Relaxed structures: amorphous In80Al11Sn9 oxide

A learned potential made each cell by melting and quenching, and DFT then relaxed it at 0 K.

A cell of the glass, with its volume free (Al4In32O62Sn4), relaxed in r2SCAN+rVV10:
102
Lattice="11.0351 0 0 0 11.0351 0 0 0 11.0351" pbc="T T T"
O 8.602 7.893 0.121
O 8.593 4.651 0.222
In 10.623 11.031 0.221
O 2.252 2.68 0.299
In 4.795 7.178 0.375
O 0.468 4.626 0.475
O 6.118 5.533 0.627
O 1.603 0.216 0.663
In 7.446 9.617 0.709
Al 6.953 3.986 1.101
O 10.296 1.817 1.308
In 2.631 9.567 1.285
In 5.027 1.542 1.367
O 3.042 7.438 1.431
O 5.918 8.521 1.607
O 9.267 10.201 1.655
In 10.284 8.138 1.849
In 10.021 4.106 1.867
In 1.342 1.959 2.025
O 6.646 0.201 2.185
O 5.639 3.404 2.337
O 8.143 3.222 2.393
In 8.616 1.102 2.534
O 3.931 10.619 2.515
O 10.409 6.107 2.562
O 1.175 8.826 2.693
O 3.31 2.146 2.938
Sn 5.526 9.622 3.267
O 2.394 5.158 3.375
In 2.526 7.21 3.387
O 0.142 3.194 3.524
In 4.053 3.994 3.528
O 7.515 5.79 3.513
O 1.054 0.55 3.788
O 9.779 8.485 3.971
In 7.038 3.828 4.187
O 4.396 7.994 4.171
O 9.527 1.142 4.347
In 9.348 6.427 4.311
O 6.967 8.842 4.399
In 3.055 0.716 4.5
In 0.57 9.496 4.605
Al 0.146 1.752 4.792
In 6.203 6.823 4.802
In 1.082 4.567 4.863
O 5.282 4.852 4.92
O 4.803 10.56 4.965
O 6.697 1.939 5.06
O 1.785 7.73 5.28
O 1.688 2.625 5.497
O 8.598 3.899 5.631
O 10.746 5.794 5.837
In 8.555 9.142 5.771
O 2.227 10.3 5.904
O 8.176 6.972 5.995
O 4.052 1.84 6.055
In 8.6 1.824 6.097
In 3.709 8.735 6.157
Sn 5.71 0.687 6.291
O 10.437 9.836 6.29
O 2.476 5.01 6.53
O 7.622 10.966 6.49
O 10.749 1.466 6.579
O 5.528 7.252 6.776
Sn 2.952 3.137 7.106
In 1.184 6.706 7.092
In 8.696 5.299 7.173
O 5.21 9.729 7.512
In 0.909 10.621 7.601
O 3.032 7.575 7.824
Al 6.286 8.355 7.99
O 7.99 8.867 8.039
O 5.806 1.193 8.234
O 4.488 3.881 8.225
O 10.186 4.267 8.216
In 4.54 5.967 8.153
O 8.424 2.008 8.312
O 0.466 8.581 8.355
In 10.598 2.357 8.454
O 7.03 4.969 8.503
In 7.704 0.035 8.649
O 2.637 0.192 8.66
O 1.881 2.876 8.78
O 9.217 6.623 8.917
In 6.385 3.055 9.002
O 1.075 6.009 9.161
O 5.867 7.42 9.44
Sn 9.724 8.489 9.415
In 4.51 10.575 9.356
O 0.407 0.86 9.501
In 2.022 7.782 9.787
O 9.262 10.376 9.834
In 10.309 5.227 10.016
Al 2.245 1.281 10.123
O 3.569 5.987 10.097
O 6.457 10.278 10.101
In 7.472 6.229 10.242
In 2.227 4.445 10.318
O 3.556 8.999 10.479
O 3.997 0.984 10.727
O 6.47 2.656 11.027
O 0.204 8.579 10.981

A cell of the glass, with its volume free (Al5In31O60Sn3), relaxed in r2SCAN+rVV10:
99
Lattice="10.8331 0 0 0 10.8331 0 0 0 10.8331" pbc="T T T"
In 5.601 1.01 0.001
In 4.126 8.725 0.256
O 4.239 5.012 0.555
O 1.761 2.21 0.89
O 6.903 2.902 0.864
In 7.819 8.914 0.884
In 0.184 0.345 1.249
O 6.656 10.604 1.308
O 4.458 2.176 1.379
In 0.194 3.521 1.515
O 9.701 1.846 1.556
Al 8.209 5.671 1.573
O 2.834 7.56 1.572
O 1.641 5.126 1.68
O 9.41 9.849 1.892
O 3.973 9.837 2.078
O 7.939 7.282 2.237
O 9.678 5.06 2.419
In 3.797 5.766 2.495
Sn 5.995 2.95 2.742
O 6.959 4.981 2.681
O 1.559 0.165 2.807
In 2.848 1.964 2.785
Sn 2.225 9.108 2.837
O 0.398 8.266 2.985
In 5.753 10.345 3.101
In 0.603 6.194 3.219
O 1.079 3.16 3.444
O 4.328 3.923 3.441
O 5.225 7.029 3.521
Al 6.96 6.763 3.718
O 5.023 1.321 3.78
Sn 9.466 9.477 3.831
O 7.598 2.611 3.888
O 2.518 6.261 4.144
In 8.784 4.364 4.234
O 7.62 10.715 4.225
O 10.038 0.529 4.48
O 7.844 8.193 4.606
O 2.551 9.28 4.829
Al 8.477 1.375 4.88
O 5.108 9.417 4.929
O 2.796 1.861 5.036
In 0.653 1.963 5.046
O 10.316 5.833 5.02
O 7.511 5.739 5.191
In 3.974 7.496 5.192
In 3.8 0.182 5.54
O 9.505 2.867 5.477
In 3.907 3.848 5.483
O 10.273 8.773 5.492
In 6.828 9.841 5.984
O 4.674 5.785 6.269
In 8.997 7.285 6.26
O 5.659 3.2 6.374
O 2.191 4.163 6.509
In 0.93 5.792 6.515
In 1.195 8.96 6.549
O 8.057 0.949 6.686
O 2.438 7.279 6.737
In 6.591 4.983 7.003
O 0.702 1.946 7.145
O 5.297 0.197 7.154
O 7.845 8.891 7.431
O 2.733 10.281 7.419
In 9.554 2.648 7.58
O 10.707 7.196 7.716
In 6.323 1.941 7.877
O 10.807 4.367 7.933
O 8.133 6.239 7.887
O 5.014 8.339 7.857
Al 1.592 3.481 8.03
O 0.008 9.901 8.008
In 3.775 6.46 8.198
Al 4.309 9.92 8.2
O 7.778 3.508 8.329
In 8.778 10.489 8.47
In 1.254 0.564 8.817
O 5.654 5.752 8.812
In 6.835 7.635 8.915
O 2.399 2.233 8.979
O 2.452 4.84 9.141
O 9.928 1.279 9.239
In 9.572 5.486 9.316
O 7.279 0.848 9.512
O 5.155 2.749 9.542
In 0.071 8.461 9.585
O 2.859 7.716 9.664
O 8.781 8.835 9.878
O 4.328 10.447 9.865
In 6.09 4.503 10.425
O 9.969 3.858 10.542
In 3.272 3.195 10.592
O 10.792 6.689 10.579
O 1.052 10.093 10.552
In 8.637 2.249 10.651
O 7.842 5.659 10.707
In 1.982 6.183 10.778
O 6.082 8.086 10.787

A cell of the glass, with its volume free (Al4In32O62Sn4), relaxed in r2SCAN+rVV10:
102
Lattice="10.981 0 0 0 10.981 0 0 0 10.981" pbc="T T T"
O 8.363 4.671 0.133
In 8.317 8.262 0.24
O 5.818 4.527 0.472
O 10.252 7.341 0.517
O 2.027 10.336 0.533
O 7.559 1.75 0.739
O 4.131 7.315 0.787
O 2.859 2.184 0.904
In 0.564 8.889 1.144
O 7.564 10.058 1.061
O 0.536 4.877 1.308
In 2.206 6.191 1.27
O 5.012 0.033 1.598
In 9.198 0.69 1.612
In 9.638 5.618 1.628
In 5.966 6.748 1.662
In 7.02 3.464 1.827
O 0.235 1.577 1.898
O 8.057 7.239 2.093
In 3.598 9.086 2.052
O 1.889 7.92 2.417
O 3.079 4.717 2.511
O 10.324 9.993 2.457
In 1.265 3.461 2.555
In 3.828 1.413 2.721
O 8.86 3.923 2.702
O 5.395 8.393 2.981
In 6.473 10.313 3.004
O 6.322 5.301 3.143
O 5.422 2.791 3.233
O 2.752 10.551 3.389
O 7.976 0.818 3.462
O 10.193 6.366 3.62
In 0.704 0.216 3.749
In 8.994 8.09 3.769
O 2.099 2.041 3.876
In 4.478 4.746 3.985
In 8.193 4.964 4.335
O 5.04 0.393 4.399
O 7.434 9.327 4.54
O 0.949 4.227 4.596
Al 0.181 5.766 4.991
O 10.093 9.366 4.968
In 6.306 1.942 5.085
O 7.794 6.78 5.134
In 5.951 7.856 5.191
O 10.488 1.276 5.277
In 8.768 10.934 5.314
O 3.981 8.664 5.407
Al 2.041 2.978 5.469
O 7.839 3.288 5.489
Sn 3.486 10.584 5.451
O 3.586 3.776 5.557
O 1.125 7.122 5.631
O 4.811 6.101 5.689
O 1.45 10.268 5.743
O 9.787 5.151 5.991
O 2.772 1.39 6.294
In 9.826 3.089 6.259
O 7.273 0.614 6.479
Sn 0.209 8.803 6.5
In 3.002 7.331 6.657
O 0.91 3.012 6.983
O 5.574 2.625 7.051
In 8.314 6.497 7.184
O 6.814 8.025 7.192
In 0.881 0.876 7.27
In 4.585 4.524 7.255
O 4.498 10.604 7.266
O 9.981 7.596 7.464
O 10.261 10.588 7.65
O 2.864 5.697 7.876
O 1.506 8.592 7.995
In 4.02 1.402 8.123
In 7.191 1.87 8.157
O 9.171 2.429 8.202
In 5.861 9.365 8.29
O 4.071 8.151 8.456
O 8.002 5.073 8.617
O 3.399 3.205 8.756
In 1.612 4.251 8.838
O 5.417 5.216 9.036
O 2.09 0.534 9.076
O 10.909 5.387 9.051
Al 9.4 10.584 9.221
O 7.608 0.005 9.261
In 0.018 7.422 9.332
In 2.779 9.506 9.542
In 9.621 3.893 9.646
O 9.401 8.898 9.632
In 3.972 6.564 9.733
O 5.537 1.857 9.775
O 0.496 2.819 10.013
Al 6.919 5.312 10.049
O 4.98 10.054 10.034
O 1.756 7.808 10.51
O 10.266 0.314 10.628
O 2.803 5.048 10.579
O 6.761 7.019 10.624
In 4.181 3.455 10.717
Sn 6.286 0.327 10.931
Sn 1.173 1.193 10.972

A cell of the glass, with its volume free (Al5In31O60Sn3), relaxed in r2SCAN+rVV10:
99
Lattice="10.9454 0 0 0 10.9454 0 0 0 10.9454" pbc="T T T"
O 0.295 3.177 0.183
O 8.412 3.42 0.239
In 0.906 7.432 0.178
O 7.028 8.654 0.339
O 0.584 0.426 0.48
In 4.672 1.348 0.467
O 10.081 8.747 0.817
In 6.587 4.327 0.926
In 8.564 7.388 1.002
O 10.345 5.821 1.135
In 4.009 6.229 1.11
O 2.563 4.766 1.234
O 6.195 0.522 1.588
In 8.119 1.486 1.561
In 5.917 9.458 1.872
In 0.636 2.127 1.996
O 3.478 2.081 2.098
O 1.492 8.11 2.113
In 0.388 9.891 2.132
O 7.699 5.804 2.151
O 4.911 4.47 2.297
O 4.953 7.555 2.325
O 9.258 0.019 2.504
O 7.151 3.028 2.595
Al 3.142 3.808 2.649
O 9.744 2.815 2.869
In 9.594 4.954 2.95
O 4.123 9.833 2.876
O 7.528 8.588 3.059
O 1.297 0.498 3.215
O 1.468 3.517 3.368
In 6.461 6.759 3.533
In 3.5 0.659 3.665
O 9.961 6.843 3.73
Al 3.786 8.276 3.745
Sn 5.723 3.193 3.923
O 3.017 6.555 3.853
In 1.048 7.383 4.131
Sn 8.742 9.816 4.069
O 10.671 9.338 4.179
O 5.396 1.229 4.371
O 3.805 3.632 4.422
O 6.022 5.115 4.768
O 2.44 8.933 4.753
In 9.149 2.496 4.857
O 5.217 7.872 4.854
O 9.003 4.683 5.101
O 8.642 0.469 5.321
In 1.18 10.499 5.258
In 1.827 2.988 5.412
O 2.568 1.064 5.534
O 7.103 2.775 5.519
In 3.978 5.671 5.471
In 9.35 6.92 5.76
O 8.229 8.842 5.824
O 10.787 2.407 6.148
O 0.358 6.818 6.162
In 6.228 0.99 6.287
O 2.317 4.735 6.329
In 7.284 4.643 6.413
In 6.146 8.213 6.669
O 0.287 9.762 6.952
O 5.314 10.159 7.021
O 7.758 6.563 7.056
O 5.021 6.284 7.174
In 9.246 10.502 7.232
O 4.695 1.751 7.623
In 1.382 5.899 7.7
O 2.422 7.74 7.821
O 7.602 0.879 7.88
Al 10.68 2.514 7.919
Al 1.492 9.198 8.143
Al 4.289 0.105 8.205
O 6.673 4.124 8.332
O 2.585 10.615 8.377
O 1.32 2.933 8.477
O 10.47 0.877 8.624
O 9.472 3.592 8.634
In 4.678 3.424 8.828
O 5.936 8.107 8.795
O 8.688 9.315 8.83
In 4.041 7.048 8.95
O 3.326 4.987 8.977
In 6.933 6.243 9.051
In 7.78 2.371 9.349
In 1.521 1.069 9.589
O 0.588 5.691 9.64
In 6.882 9.947 9.64
O 0.668 9.012 9.661
O 5.009 10.841 9.83
O 3.199 2.206 10.19
O 8.605 6.158 10.169
In 2.015 4.052 10.301
In 9.965 10.258 10.252
Sn 9.907 4.617 10.449
O 5.909 2.772 10.487
O 8.272 0.617 10.584
O 5.576 5.74 10.633
O 2.997 7.395 10.7

A cell of the glass, with its volume free (Al4In32O60Sn3), relaxed in r2SCAN+rVV10:
99
Lattice="10.9221 0 0 0 10.9221 0 0 0 10.9221" pbc="T T T"
O 3.134 2.28 0.147
O 5.856 2.791 0.18
In 8.309 9.764 0.178
In 3.283 6.591 0.271
Al 5.192 9.26 0.399
O 8.716 0.894 0.558
O 10.183 6.671 0.636
O 4.582 0.029 0.718
In 0.187 3.538 0.795
O 8.988 4.278 0.87
O 4.689 5.058 0.85
In 0.639 8.498 1.001
In 7.743 2.642 1.184
In 2.375 0.61 1.459
O 7.668 6.624 1.612
O 4.814 8.081 1.744
O 6.771 9.734 1.726
In 4.401 3.326 1.837
O 9.825 9.433 1.816
O 2.151 7.064 2.004
O 0.741 1.846 2.082
In 9.955 0.641 2.237
O 1.818 9.749 2.453
In 5.625 0.421 2.65
In 9.458 5.728 2.561
O 0.332 4.487 2.7
Sn 6.592 7.904 2.672
O 6.367 2.35 2.757
O 3.754 1.586 2.877
O 9.115 2.497 2.974
In 3.268 8.508 3.263
O 3.555 4.479 3.491
In 1.713 5.785 3.652
O 10.584 7.042 3.889
O 4.812 9.94 3.914
In 9.859 9.005 3.994
O 7.825 8.549 4.097
O 9.963 0.151 4.215
In 0.063 2.869 4.151
O 5.544 7.155 4.2
O 8.618 4.982 4.339
In 3.788 2.663 4.721
In 7.852 3.013 4.662
O 2.533 7.327 4.858
In 4.929 5.392 4.972
O 5.771 3.51 5.206
O 1.807 2.423 5.294
O 0.693 4.779 5.374
Al 4.3 10.373 5.537
O 7.242 1.228 5.631
O 2.554 10.203 5.564
In 9.96 6.006 5.712
In 6.706 8.087 5.84
O 9.776 2.615 5.874
O 4.366 1.162 6.121
O 10.291 9.28 6.059
In 9.088 0.353 6.155
O 3.442 4.491 6.207
In 1.366 8.6 6.339
Al 1.764 3.915 6.539
O 8.297 6.886 6.546
O 5.17 9.302 6.581
O 5.586 6.343 6.839
In 2.301 0.816 7.009
In 6.059 2.323 7.091
O 7.796 9.595 7.083
O 7.656 3.687 7.354
O 10.918 7.105 7.393
In 3.569 6.223 7.591
O 2.798 8.065 7.688
O 1.666 2.58 7.795
In 7.301 5.658 7.916
In 9.338 8.436 7.929
O 1.718 5.071 7.969
O 1.101 10.348 8.007
O 9.393 0.995 8.103
In 9.573 3.043 8.121
In 6.097 10.059 8.236
O 3.781 0.127 8.752
O 6.362 1.1 8.792
O 4.598 3.152 8.873
O 9.6 5.006 9.022
O 8.072 7.293 9.247
In 0.466 6.122 9.281
In 2.507 9.364 9.316
In 2.471 3.602 9.421
In 10.812 0.397 9.506
O 4.01 5.534 9.468
O 9.821 9.446 9.756
O 10.866 2.48 9.939
O 6.875 5.005 9.873
Sn 4.744 1.403 10.003
O 6.496 9.456 10.138
Al 5.271 4.414 10.167
O 1.498 7.653 10.217
O 4.036 8.418 10.323
Sn 8.487 5.956 10.658
O 1.532 4.855 10.793
O 1.334 10.486 10.848
